Relaxed structures from a DFT study of these cases:
- Cl in place of one Si atom in the top plane of the Si-terminated PtSi(011) surface; axes b < a < c
- Cl in place of one Si atom 1.9 Å below the Si-terminated PtSi(011) surface; axes b < a < c
- Cl in place of one Si atom 3.1 Å below the Si-terminated PtSi(011) surface; axes b < a < c
- Cl in place of one Si atom 5.1 Å below the Si-terminated PtSi(011) surface; axes b < a < c

They can include metastable forms, forms that only their symmetry keeps from distorting, and reference structures, such as a clean host or a free molecule. Many lattices were held, and may come from another functional. Learned potentials proposed many of the starting structures, and made any amorphous part.

A slab (1 Cl, 32 Pt and 31 Si atoms), relaxed in rev-vdW-DF2 with the first 20 atoms held:
64
Lattice="8.9815 0 0 -1.863 8.7861 0 0 0 24.9" pbc="T T F"
Si 0.197 2.176 5.5
Si 5.962 3.749 5.5
Si 3.756 6.569 5.5
Si 0.54 8.143 5.5
Pt 2.426 1.629 6.359
Pt 6.959 1.682 6.359
Pt 5.985 6.022 6.359
Pt 1.537 6.075 6.359
Pt -0.69 4.241 6.709
Pt 3.758 4.189 6.709
Pt -1.664 8.582 6.709
Pt 2.869 8.634 6.709
Si 4.755 2.121 7.567
Si 1.539 3.695 7.567
Si -0.667 6.514 7.567
Si 5.098 8.088 7.567
Si 1.659 0.991 8.597
Si 7.425 2.565 8.597
Si 5.218 5.384 8.597
Si 2.002 6.958 8.597
Pt 3.852 0.463 9.531
Pt 8.398 0.517 9.524
Pt 2.972 4.904 9.5
Pt 7.422 4.865 9.521
Pt 5.193 3.041 9.776
Pt 0.727 3.068 9.807
Pt -0.235 7.438 9.795
Pt 4.283 7.464 9.786
Si 6.175 0.963 10.622
Si 0.744 5.347 10.611
Si 2.97 2.553 10.652
Si 6.532 6.964 10.659
Si 6.634 4.251 11.739
Si 3.419 5.832 11.719
Si -0.141 1.399 11.764
Si 1.172 8.628 11.751
Pt -0.15 3.693 12.634
Pt 4.398 3.756 12.551
Pt 3.413 8.115 12.565
Pt -1.028 8.148 12.688
Pt 2.146 1.905 12.832
Pt 6.621 1.881 12.804
Pt 1.192 6.253 12.774
Pt 5.722 6.322 12.861
Si 4.4 1.46 13.707
Si 2.132 4.174 13.696
Si -1.022 5.841 13.783
Si 5.674 8.561 13.784
Si 4.82 4.793 14.826
Si 7.952 3.213 14.916
Si 2.636 7.58 14.878
Si 1.134 0.264 15.195
Pt 0.4 6.994 15.497
Pt 5.652 2.649 15.552
Pt 1.275 2.712 15.608
Pt 2.608 5.244 15.749
Pt 4.835 7.155 15.667
Pt 3.469 0.866 15.802
Pt 7.922 0.965 15.756
Pt 7.094 5.242 15.888
Si 5.758 0.399 16.736
Si 3.525 3.172 16.732
Si 0.37 4.85 16.661
Cl 5.967 6.196 17.854

A slab (1 Cl, 32 Pt and 31 Si atoms), relaxed in rev-vdW-DF2 with the first 20 atoms held:
64
Lattice="8.9815 0 0 -1.863 8.7861 0 0 0 24.9" pbc="T T F"
Si 0.197 2.176 5.5
Si 5.962 3.749 5.5
Si 3.756 6.569 5.5
Si 0.54 8.143 5.5
Pt 2.426 1.629 6.359
Pt 6.959 1.682 6.359
Pt 5.985 6.022 6.359
Pt 1.537 6.075 6.359
Pt -0.69 4.241 6.709
Pt 3.758 4.189 6.709
Pt -1.664 8.582 6.709
Pt 2.869 8.634 6.709
Si 4.755 2.121 7.567
Si 1.539 3.695 7.567
Si -0.667 6.514 7.567
Si 5.098 8.088 7.567
Si 1.659 0.991 8.597
Si 7.425 2.565 8.597
Si 5.218 5.384 8.597
Si 2.002 6.958 8.597
Pt 3.856 0.464 9.514
Pt 8.396 0.519 9.505
Pt 2.976 4.911 9.509
Pt 7.426 4.859 9.507
Pt 5.195 3.041 9.792
Pt 0.727 3.068 9.801
Pt -0.228 7.439 9.796
Pt 4.283 7.475 9.803
Si 6.159 0.952 10.637
Si 2.971 2.556 10.637
Si 0.74 5.344 10.612
Si 6.533 6.954 10.625
Si -0.145 1.424 11.741
Si 6.628 4.241 11.728
Si 3.427 5.836 11.73
Si 1.223 8.642 11.753
Pt 4.402 3.765 12.6
Pt -1.007 8.159 12.631
Pt -0.161 3.711 12.652
Pt 3.426 8.11 12.685
Pt 2.143 1.923 12.806
Pt 6.624 1.888 12.816
Pt 1.199 6.266 12.769
Pt 5.734 6.312 12.799
Si 4.387 1.479 13.714
Si 2.123 4.173 13.71
Si -1.015 5.876 13.726
Si 5.744 8.578 13.728
Si 7.918 3.145 14.94
Si 4.752 4.719 14.902
Si 2.532 7.501 14.934
Si 1.111 0.216 15.117
Pt 0.316 6.937 15.533
Pt 4.795 7.101 15.466
Pt 1.237 2.649 15.592
Pt 5.618 2.58 15.666
Pt 7.008 5.21 15.746
Pt 3.422 0.821 15.78
Pt 7.928 0.896 15.765
Pt 2.529 5.181 15.81
Si 5.757 0.271 16.634
Si 3.45 3.104 16.744
Si 0.232 4.777 16.68
Cl 3.592 8.754 18.661

A slab (1 Cl, 32 Pt and 31 Si atoms), relaxed in rev-vdW-DF2 with the first 20 atoms held:
64
Lattice="8.9815 0 0 -1.863 8.7861 0 0 0 24.9" pbc="T T F"
Si 0.197 2.176 5.5
Si 5.962 3.749 5.5
Si 3.756 6.569 5.5
Si 0.54 8.143 5.5
Pt 2.426 1.629 6.359
Pt 6.959 1.682 6.359
Pt 5.985 6.022 6.359
Pt 1.537 6.075 6.359
Pt -0.69 4.241 6.709
Pt 3.758 4.189 6.709
Pt -1.664 8.582 6.709
Pt 2.869 8.634 6.709
Si 4.755 2.121 7.567
Si 1.539 3.695 7.567
Si -0.667 6.514 7.567
Si 5.098 8.088 7.567
Si 1.659 0.991 8.597
Si 7.425 2.565 8.597
Si 5.218 5.384 8.597
Si 2.002 6.958 8.597
Pt 3.871 0.47 9.523
Pt 8.389 0.526 9.515
Pt 2.981 4.916 9.518
Pt 7.411 4.854 9.561
Pt -0.22 7.439 9.735
Pt 5.196 3.045 9.799
Pt 0.716 3.085 9.811
Pt 4.295 7.474 9.804
Si 2.977 2.576 10.594
Si 0.736 5.358 10.631
Si 6.17 0.964 10.654
Si 6.528 6.945 10.655
Si 3.413 5.835 11.742
Si 1.155 8.63 11.738
Si -0.138 1.435 11.766
Si 6.647 4.22 11.792
Pt -1.138 8.055 12.447
Pt 3.425 8.113 12.62
Pt 2.196 1.945 12.712
Pt -0.112 3.692 12.741
Pt 4.385 3.782 12.672
Pt 6.609 1.896 12.833
Pt 1.175 6.33 12.805
Pt 5.704 6.263 12.878
Si 2.108 4.222 13.704
Si 4.412 1.44 13.783
Si -0.986 5.908 13.799
Si 5.701 8.579 13.76
Cl 1.439 0.866 14.948
Si 4.783 4.758 14.925
Si 2.578 7.461 14.886
Si 8.035 3.2 15.029
Pt 5.692 2.685 15.619
Pt 0.331 6.934 15.737
Pt 4.855 7.063 15.655
Pt 2.566 5.145 15.824
Pt 7.893 0.871 15.913
Pt 7.015 5.278 15.877
Pt 3.755 0.718 15.998
Pt 1.01 2.94 16.412
Si 7.101 7.592 16.696
Si 3.537 3.113 16.772
Si 5.848 0.23 16.965
Si 0.168 4.972 17.109

A slab (1 Cl, 32 Pt and 31 Si atoms), relaxed in rev-vdW-DF2 with the first 20 atoms held:
64
Lattice="8.9815 0 0 -1.863 8.7861 0 0 0 24.9" pbc="T T F"
Si 0.197 2.176 5.5
Si 5.962 3.749 5.5
Si 3.756 6.569 5.5
Si 0.54 8.143 5.5
Pt 2.426 1.629 6.359
Pt 6.959 1.682 6.359
Pt 5.985 6.022 6.359
Pt 1.537 6.075 6.359
Pt -0.69 4.241 6.709
Pt 3.758 4.189 6.709
Pt -1.664 8.582 6.709
Pt 2.869 8.634 6.709
Si 4.755 2.121 7.567
Si 1.539 3.695 7.567
Si -0.667 6.514 7.567
Si 5.098 8.088 7.567
Si 1.659 0.991 8.597
Si 7.425 2.565 8.597
Si 5.218 5.384 8.597
Si 2.002 6.958 8.597
Pt 3.854 0.471 9.546
Pt 8.395 0.524 9.516
Pt 2.973 4.908 9.505
Pt 7.421 4.86 9.528
Pt -0.216 7.439 9.742
Pt 5.19 3.037 9.786
Pt 0.725 3.068 9.815
Pt 4.285 7.471 9.794
Si 6.161 0.954 10.641
Si 0.741 5.353 10.612
Si 6.54 6.967 10.631
Si 2.968 2.565 10.661
Si 6.603 4.25 11.743
Si 3.405 5.842 11.731
Si -0.159 1.429 11.766
Si 1.186 8.645 11.773
Pt -1.061 8.107 12.509
Pt 4.369 3.76 12.596
Pt 3.412 8.13 12.649
Pt -0.192 3.711 12.678
Pt 2.102 1.918 12.811
Pt 6.597 1.877 12.812
Pt 1.188 6.27 12.782
Pt 5.693 6.32 12.805
Si 4.333 1.461 13.719
Si 2.086 4.153 13.725
Si -1.035 5.927 13.714
Si 5.819 8.606 13.739
Si 4.72 4.82 14.868
Si 2.468 7.597 14.896
Si 7.938 3.218 14.963
Pt 4.739 7.189 15.447
Pt 5.589 2.661 15.527
Pt 0.23 7.069 15.49
Pt 6.978 5.288 15.732
Pt 3.369 0.888 15.845
Pt 7.886 0.962 15.76
Pt 1.194 2.705 15.752
Pt 2.484 5.259 15.761
Si 1.048 0.226 16.411
Si 5.696 0.366 16.613
Si 3.461 3.21 16.738
Si 0.213 4.911 16.675
Cl 0.879 0.066 18.501

A slab (1 Cl, 32 Pt and 31 Si atoms), relaxed in rev-vdW-DF2 with the first 20 atoms held:
64
Lattice="8.9815 0 0 -1.863 8.7861 0 0 0 24.9" pbc="T T F"
Si 0.197 2.176 5.5
Si 5.962 3.749 5.5
Si 3.756 6.569 5.5
Si 0.54 8.143 5.5
Pt 2.426 1.629 6.359
Pt 6.959 1.682 6.359
Pt 5.985 6.022 6.359
Pt 1.537 6.075 6.359
Pt -0.69 4.241 6.709
Pt 3.758 4.189 6.709
Pt -1.664 8.582 6.709
Pt 2.869 8.634 6.709
Si 4.755 2.121 7.567
Si 1.539 3.695 7.567
Si -0.667 6.514 7.567
Si 5.098 8.088 7.567
Si 1.659 0.991 8.597
Si 7.425 2.565 8.597
Si 5.218 5.384 8.597
Si 2.002 6.958 8.597
Pt 8.398 0.496 9.449
Pt 2.94 4.909 9.442
Pt 3.859 0.459 9.547
Pt 7.404 4.851 9.524
Pt 5.174 3.029 9.796
Pt 0.728 3.066 9.834
Pt -0.227 7.426 9.795
Pt 4.296 7.438 9.826
Si 6.165 0.922 10.625
Si 0.721 5.337 10.646
Si 2.975 2.576 10.717
Si 6.531 6.927 10.713
Si -0.06 1.444 11.649
Si 6.584 4.222 11.739
Si 3.369 5.89 11.661
Si 1.193 8.656 11.785
Pt 4.231 3.933 12.536
Pt -1.067 8.086 12.574
Pt 6.885 1.806 12.688
Pt -0.192 3.81 12.741
Pt 3.395 8.003 12.668
Pt 1.974 1.845 12.825
Pt 1.177 6.276 12.802
Pt 5.767 6.252 12.966
Si 2.093 4.171 13.745
Cl 4.639 1.801 13.765
Si -0.996 5.87 13.837
Si 5.686 8.543 13.752
Si 1.289 0.412 14.91
Si 7.93 3.153 15.018
Si 4.823 4.758 15.007
Si 2.559 7.623 14.966
Pt 0.301 7.061 15.64
Pt 1.306 2.71 15.656
Pt 4.854 7.116 15.724
Pt 7.971 0.882 15.83
Pt 2.535 5.295 15.823
Pt 7.06 5.283 15.952
Pt 3.474 0.853 16.16
Pt 5.752 2.753 16.224
Si 5.738 0.35 16.728
Si 3.462 3.232 16.798
Si 0.327 4.746 16.808
Si 7.112 7.614 16.816

A slab (1 Cl, 32 Pt and 31 Si atoms), relaxed in rev-vdW-DF2 with the first 20 atoms held:
64
Lattice="8.9815 0 0 -1.863 8.7861 0 0 0 24.9" pbc="T T F"
Si 0.197 2.176 5.5
Si 5.962 3.749 5.5
Si 3.756 6.569 5.5
Si 0.54 8.143 5.5
Pt 2.426 1.629 6.359
Pt 6.959 1.682 6.359
Pt 5.985 6.022 6.359
Pt 1.537 6.075 6.359
Pt -0.69 4.241 6.709
Pt 3.758 4.189 6.709
Pt -1.664 8.582 6.709
Pt 2.869 8.634 6.709
Si 4.755 2.121 7.567
Si 1.539 3.695 7.567
Si -0.667 6.514 7.567
Si 5.098 8.088 7.567
Si 1.659 0.991 8.597
Si 7.425 2.565 8.597
Si 5.218 5.384 8.597
Si 2.002 6.958 8.597
Pt 3.931 0.621 9.365
Pt 2.98 4.912 9.549
Pt 7.411 4.862 9.538
Pt 8.405 0.517 9.606
Pt -0.214 7.398 9.641
Pt 0.721 3.086 9.788
Pt 5.223 3.082 9.849
Pt 4.24 7.501 9.792
Si 2.973 2.559 10.63
Si 6.524 6.993 10.606
Si 6.129 0.956 10.704
Si 0.75 5.344 10.705
Si 6.559 4.242 11.733
Cl 0.816 8.387 11.742
Si 3.426 5.895 11.753
Si -0.193 1.409 11.851
Pt -0.22 3.745 12.597
Pt 4.345 3.833 12.722
Pt 3.496 8.177 12.722
Pt 2.139 2.024 12.823
Pt 5.749 6.31 12.756
Pt 6.568 1.951 12.896
Pt 1.318 6.134 12.994
Pt -1.309 8.329 13.195
Si 4.334 1.47 13.767
Si -1.053 5.843 13.778
Si 2.071 4.103 13.868
Si 5.498 8.588 13.962
Si 2.495 7.597 14.938
Si 7.92 3.182 14.966
Si 4.707 4.794 14.971
Si 1.128 0.467 15.291
Pt 0.203 7.031 15.582
Pt 5.623 2.653 15.666
Pt 1.221 2.782 15.818
Pt 4.763 7.104 15.769
Pt 3.414 0.913 15.906
Pt 2.459 5.306 15.899
Pt 6.942 5.272 15.869
Pt 7.823 0.935 16.032
Si 3.503 3.235 16.849
Si 5.594 0.368 16.916
Si 0.191 4.832 16.875
Si 6.986 7.537 16.888
